Relaxed structures: Fm-3m NdSb(100) on F-43m InP(110)

6 cells of NdSb(100) on 5 of InP(110), with [01-3] along [1-11]; the film is strained by +3.0% and −2.9% in the plane and +0.2% along its normal. The learned potential PET-MAD placed the film on the substrate, for up to three pairs of terminations. DFT then relaxed up to 6 Å on each side of the interface, with the rest of the substrate held and the rest of the film rigid, and the same atoms of each slab alone.

The interface (55 In, 24 Nd, 55 P and 24 Sb atoms), relaxed in r2SCAN+rVV10:
158
Lattice="-8.3241 5.886 0 -4.162 -11.772 0 0 0 48" pbc="T T F"
P -6.245 -7.537 7.201
P -10.407 -1.651 7.201
P -6.245 -1.651 7.201
P -2.083 -1.651 7.201
P -6.245 4.235 7.201
In -8.327 -6.304 7.862
In -4.165 -6.304 7.862
In -8.327 -0.418 7.862
In -4.165 -0.418 7.862
In -8.327 5.468 7.862
In -6.24 -8.842 9.421
In -10.403 -2.956 9.421
In -6.24 -2.956 9.421
In -2.079 -2.956 9.421
In -6.24 2.93 9.421
P -4.16 -10.306 9.521
P -8.322 -4.42 9.521
P -4.16 -4.42 9.521
P -8.322 1.466 9.521
P -4.16 1.466 9.521
P -6.242 -7.389 11.555
In -8.322 -5.907 11.615
In -4.16 -5.907 11.615
P -10.404 -1.503 11.555
P -6.242 -1.503 11.555
P -2.08 -1.503 11.555
In -8.322 -0.021 11.615
In -4.16 -0.021 11.615
P -6.242 4.383 11.555
In -8.322 5.865 11.615
P -4.162 -10.3 13.661
In -6.243 -8.829 13.661
P -8.324 -4.414 13.661
P -4.162 -4.415 13.661
In -10.405 -2.943 13.661
In -6.243 -2.943 13.661
In -2.081 -2.943 13.661
P -8.324 1.471 13.661
P -4.162 1.471 13.661
In -6.243 2.943 13.661
P -6.243 -7.357 15.742
In -8.324 -5.886 15.742
In -4.162 -5.886 15.742
P -10.405 -1.472 15.742
P -6.243 -1.472 15.742
P -2.081 -1.472 15.742
In -8.324 0 15.742
In -4.162 0 15.742
In 0 0 15.742
P -6.243 4.414 15.742
P -4.162 -10.3 17.823
In -6.243 -8.829 17.823
P -8.324 -4.414 17.823
P -4.162 -4.415 17.823
In -10.405 -2.943 17.823
In -6.243 -2.943 17.823
In -2.081 -2.943 17.823
P -8.324 1.471 17.823
P -4.162 1.471 17.823
In -6.243 2.943 17.823
P -6.243 -7.357 19.904
In -8.324 -5.886 19.904
In -4.162 -5.886 19.904
P -10.405 -1.472 19.904
P -6.243 -1.472 19.904
P -2.081 -1.472 19.904
In -8.324 0 19.904
In -4.162 0 19.904
In 0 0 19.904
P -6.243 4.414 19.904
P -4.162 -10.3 21.985
In -6.243 -8.829 21.985
P -8.324 -4.414 21.985
P -4.162 -4.415 21.985
In -10.405 -2.943 21.985
In -6.243 -2.943 21.985
In -2.081 -2.943 21.985
P -8.324 1.471 21.985
P -4.162 1.471 21.985
In -6.243 2.943 21.985
In -8.323 -5.952 24.018
In -4.163 -0.002 24.035
P -6.295 4.452 24.026
In -4.206 -11.706 24.129
P -6.231 -7.393 24.114
In -4.17 -5.893 24.08
P -10.417 -1.488 24.075
P -6.237 -1.48 24.07
P -2.097 -1.458 24.059
In -8.335 -0.016 24.059
P -8.418 1.6 26.045
P -8.318 -4.458 26.054
P -4.165 1.513 26.07
In -6.248 2.954 26.069
P -4.215 -4.49 26.221
In -10.357 -2.968 26.154
In -6.29 -2.954 26.16
In -2.24 -2.885 26.164
P -4.185 -10.265 26.291
In -6.261 -8.775 26.287
In -8.308 0.078 28.008
In -4.376 -0.008 28.075
In -8.421 5.596 28.143
In -3.852 -6.03 28.249
In -8.475 -5.773 28.187
P -6.407 -1.554 28.216
P -6.217 4.326 28.162
P -2.252 -1.614 28.343
P -10.229 -1.753 28.362
P -6.256 -7.193 28.471
Sb -6.873 -8.442 30.698
Sb -6.972 1.406 30.731
Nd -3.596 -9.076 30.802
Sb -8.944 -4.506 30.808
Nd -7.924 -1.545 30.823
Nd -1.716 -3.183 30.875
Nd -10.065 -7.457 30.988
Sb -0.511 -0.201 31.044
Sb -2.802 -6.055 31.069
Nd -5.892 -5.389 31.072
Sb -4.831 -2.525 31.074
Nd -3.753 0.362 31.106
Sb -3.741 -9.211 34.04
Nd -6.936 1.507 34.045
Nd -6.887 -8.269 34.119
Sb -10.008 -7.327 34.147
Nd -8.978 -4.375 34.107
Sb -1.67 -3.324 34.113
Sb -7.96 -1.438 34.083
Nd -0.608 -0.404 34.145
Nd -2.711 -6.285 34.158
Sb -5.876 -5.346 34.167
Nd -4.825 -2.396 34.164
Sb -3.778 0.58 34.156
Nd -3.763 -9.248 37.305
Sb -6.889 -8.264 37.281
Nd -10.006 -7.286 37.305
Sb -2.727 -6.302 37.281
Nd -5.844 -5.324 37.305
Sb -8.97 -4.34 37.281
Nd -1.682 -3.362 37.305
Sb -4.808 -2.378 37.281
Nd -7.925 -1.4 37.305
Sb -0.646 -0.416 37.281
Nd -3.763 0.562 37.305
Sb -6.889 1.546 37.281
Nd -6.887 -8.257 40.453
Nd -2.725 -6.295 40.453
Nd -8.968 -4.333 40.453
Nd -4.806 -2.371 40.453
Nd -0.644 -0.409 40.453
Nd -6.887 1.553 40.453
Sb -3.764 -9.24 40.631
Sb -10.008 -7.278 40.631
Sb -5.845 -5.316 40.631
Sb -1.683 -3.354 40.631
Sb -7.927 -1.391 40.631
Sb -3.764 0.571 40.631

The strained slab of Fm-3m NdSb(100) alone (24 Nd and 24 Sb atoms), relaxed in r2SCAN+rVV10:
48
Lattice="-8.3241 5.886 0 -4.162 -11.772 0 0 0 23.04" pbc="T T F"
Sb -6.954 -8.25 6.71
Sb -2.792 -6.288 6.71
Sb -9.035 -4.326 6.71
Sb -4.873 -2.364 6.71
Sb -0.711 -0.402 6.71
Sb -6.954 1.56 6.71
Nd -3.833 -9.232 6.895
Nd -10.076 -7.269 6.895
Nd -5.914 -5.307 6.895
Nd -1.751 -3.345 6.895
Nd -7.995 -1.383 6.895
Nd -3.832 0.579 6.895
Nd -6.953 -8.254 9.947
Nd -2.791 -6.292 9.947
Nd -9.034 -4.33 9.947
Nd -4.872 -2.368 9.947
Nd -0.71 -0.406 9.947
Nd -6.953 1.556 9.947
Sb -3.832 -9.235 9.996
Sb -10.075 -7.273 9.996
Sb -5.913 -5.311 9.996
Sb -1.751 -3.349 9.996
Sb -7.994 -1.387 9.996
Sb -3.832 0.575 9.996
Sb -6.955 -8.257 13.143
Sb -2.793 -6.295 13.143
Sb -9.036 -4.333 13.143
Sb -4.874 -2.371 13.143
Sb -0.712 -0.409 13.143
Sb -6.955 1.553 13.143
Nd -3.829 -9.241 13.168
Nd -10.072 -7.279 13.168
Nd -5.91 -5.317 13.168
Nd -1.748 -3.355 13.168
Nd -7.991 -1.393 13.168
Nd -3.829 0.569 13.168
Nd -6.953 -8.25 16.316
Nd -2.791 -6.288 16.316
Nd -9.034 -4.326 16.316
Nd -4.872 -2.364 16.316
Nd -0.71 -0.402 16.316
Nd -6.953 1.56 16.316
Sb -3.831 -9.233 16.494
Sb -10.074 -7.271 16.494
Sb -5.912 -5.309 16.494
Sb -1.75 -3.347 16.494
Sb -7.993 -1.385 16.494
Sb -3.831 0.577 16.494
